Relaxed structures from a DFT study of BCl3 adsorbed on bare InP(110)

They can include metastable forms and reference structures, such as a clean host or a free molecule. Learned potentials proposed many of the starting structures, and made any amorphous part.

A slab (BCl3In30P30), relaxed in r2SCAN+rVV10 with the first 24 atoms held:
64
Lattice="12.4857 0 0 0 11.7716 0 0 0 30" pbc="T T F"
P 2.082 1.655 5
P 6.243 1.657 5.001
P 10.404 1.655 5
P 2.081 7.543 5.002
P 6.243 7.545 5.001
P 10.405 7.543 5.002
In 0 0.414 5.651
In 4.163 0.413 5.651
In 8.323 0.413 5.651
In 0 6.3 5.651
In 4.162 6.301 5.651
In 8.323 6.301 5.651
In 2.083 2.927 7.23
In 6.243 2.928 7.231
In 10.403 2.927 7.23
In 2.08 8.813 7.234
In 6.243 8.815 7.232
In 10.406 8.813 7.234
P 0 4.403 7.308
P 4.162 4.407 7.311
P 8.323 4.407 7.311
P 0 10.293 7.313
P 4.161 10.292 7.313
P 8.325 10.292 7.313
P 2.069 1.494 9.393
P 6.243 1.458 9.351
P 10.418 1.494 9.393
In 0 5.896 9.396
In 4.153 5.933 9.369
In 8.334 5.933 9.368
P 2.072 7.413 9.399
P 6.243 7.42 9.399
P 10.415 7.413 9.399
In 0.001 11.742 9.415
In 4.139 11.762 9.401
In 8.348 11.762 9.401
In 6.244 3.028 11.35
P 4.144 4.429 11.404
P 8.344 4.43 11.404
In 2.082 2.936 11.529
In 10.405 2.936 11.53
P 0.001 4.408 11.477
P 0.001 10.231 11.496
P 4.166 10.294 11.504
P 8.321 10.293 11.503
In 2.105 8.753 11.617
In 6.244 8.78 11.606
In 10.383 8.754 11.617
In 0.002 0.379 13.109
In 4.022 0.402 13.159
In 8.467 0.401 13.16
In 0.001 6.274 13.19
In 4.231 6.132 13.277
In 8.259 6.133 13.277
P 6.245 1.61 13.505
P 2.02 1.703 13.805
P 10.469 1.702 13.805
P 2.124 7.449 13.82
P 6.244 7.531 13.806
P 10.365 7.45 13.821
B 6.249 2.855 15.076
Cl 4.697 3.963 15.072
Cl 7.801 3.962 15.066
Cl 6.253 1.879 16.604
